Relaxed structures: Im-3m Fe(110) on P3121 GeO2(10-11)

6 cells of Fe(110) on 1 of GeO2(10-11), with [1-1-1] along [1-210]; the film is strained by +1.3% and −0.4% in the plane and −0.5% along its normal. The learned potential PET-MAD placed the film on the substrate, for up to three pairs of terminations. DFT then relaxed up to 6 Å on each side of the interface, with the rest of the substrate held and the rest of the film rigid, and the same atoms of each slab alone.

The interface (Fe36Ge18O36), relaxed in r2SCAN+rVV10:
90
Lattice="4.9275 0 0 -2.4637 7.081 0 0 0 44.8" pbc="T T F"
O 1.524 1.927 6.867
O -0.445 4.033 7.576
Ge 0.605 2.662 8.018
O 2.32 5.785 8.162
Ge -1.002 5.257 8.614
O -0.179 6.808 8.712
O -0.537 1.62 9.023
Ge 1.492 7.062 8.966
O 1.402 3.348 9.503
O -1.032 4.797 10.324
O 1.804 6.716 10.92
Ge 1.156 2.746 11.096
O 2.004 1.218 11.396
Ge 2.807 5.279 11.558
O -0.425 2.464 11.783
Ge 3.618 1 11.984
O 1.726 4.053 12.128
O -1.168 5.784 12.915
O 3.76 0.464 13.626
O 1.726 2.195 14.413
Ge -1.364 5.299 14.588
O -0.559 3.769 14.877
Ge 2.727 0.869 14.973
O 1.905 5.05 15.069
Ge 1.1 3.521 15.359
O -0.737 6.625 15.533
O 3.76 1.275 16.32
O 1.296 3.035 17.032
O -0.737 4.766 17.818
Ge 3.564 0.789 17.993
O 1.905 6.341 18.283
Ge 0.264 3.441 18.379
O 1.905 0.541 18.474
Ge -1.364 6.092 18.764
O 4.19 2.115 18.939
O 1.296 3.846 19.726
O -1.168 5.607 20.437
O 4.166 0.238 21.142
Ge 1.091 3.358 21.398
O 1.891 1.822 21.657
O -0.57 3.085 21.844
Ge 2.695 6.014 21.759
Ge 3.553 1.554 22.106
O 1.72 4.686 22.327
O -1.281 6.485 23.139
O 3.746 0.971 23.748
O 1.874 2.851 24.636
O -0.27 4.421 24.737
Ge -1.271 5.83 24.757
Ge 2.846 1.506 25.137
O 2.156 5.524 25.621
O 1.828 0.131 25.728
Ge 1.09 3.982 25.821
O 3.968 1.703 26.485
Fe 1.443 0.281 27.806
Fe 2.279 5.107 27.829
Fe 3.894 0.322 27.927
Fe 0.607 2.69 27.883
Fe 3.037 2.779 27.951
Fe -0.172 4.988 28.056
Fe -0.206 1.509 29.917
Fe 2.243 1.489 29.892
Fe 1.436 3.864 29.916
Fe -1.846 6.232 29.893
Fe 0.626 6.238 29.945
Fe -1.045 3.866 29.958
Fe 1.434 0.318 31.914
Fe 3.902 0.328 31.924
Fe 0.606 2.679 31.923
Fe 3.062 2.674 31.922
Fe -0.198 5.046 31.928
Fe 2.265 5.054 31.925
Fe -0.205 1.502 33.923
Fe 2.259 1.502 33.923
Fe -1.026 3.863 33.923
Fe 1.437 3.863 33.923
Fe -1.848 6.223 33.923
Fe 0.616 6.223 33.923
Fe 1.437 0.322 35.932
Fe 3.901 0.322 35.932
Fe 0.616 2.683 35.932
Fe 3.08 2.683 35.932
Fe -0.205 5.043 35.932
Fe 2.258 5.043 35.932
Fe -0.205 1.502 37.94
Fe 2.259 1.502 37.94
Fe -1.026 3.863 37.94
Fe 1.437 3.863 37.94
Fe -1.848 6.223 37.94
Fe 0.616 6.223 37.94

The strained slab of Im-3m Fe(110) alone (Fe36), relaxed in r2SCAN+rVV10:
36
Lattice="4.9275 0 0 -2.4637 7.081 0 0 0 24" pbc="T T F"
Fe 1.343 0.35 6.994
Fe 3.807 0.35 6.994
Fe 0.522 2.711 6.994
Fe 2.986 2.71 6.994
Fe -0.299 5.071 6.994
Fe 2.164 5.071 6.994
Fe -0.299 1.53 8.982
Fe 2.164 1.53 8.982
Fe -1.121 3.891 8.982
Fe 1.343 3.891 8.982
Fe -1.942 6.251 8.982
Fe 0.522 6.251 8.982
Fe 1.343 0.35 10.994
Fe 3.807 0.35 10.994
Fe 0.522 2.711 10.994
Fe 2.986 2.711 10.994
Fe -0.299 5.071 10.994
Fe 2.164 5.071 10.994
Fe -0.299 1.53 13.004
Fe 2.164 1.53 13.004
Fe -1.121 3.891 13.004
Fe 1.343 3.891 13.004
Fe -1.942 6.251 13.004
Fe 0.522 6.251 13.004
Fe 1.343 0.35 15.013
Fe 3.807 0.35 15.013
Fe 0.522 2.711 15.013
Fe 2.986 2.711 15.013
Fe -0.299 5.071 15.013
Fe 2.164 5.071 15.013
Fe -0.299 1.53 17.022
Fe 2.164 1.53 17.022
Fe -1.121 3.891 17.022
Fe 1.343 3.891 17.022
Fe -1.942 6.251 17.022
Fe 0.522 6.251 17.022
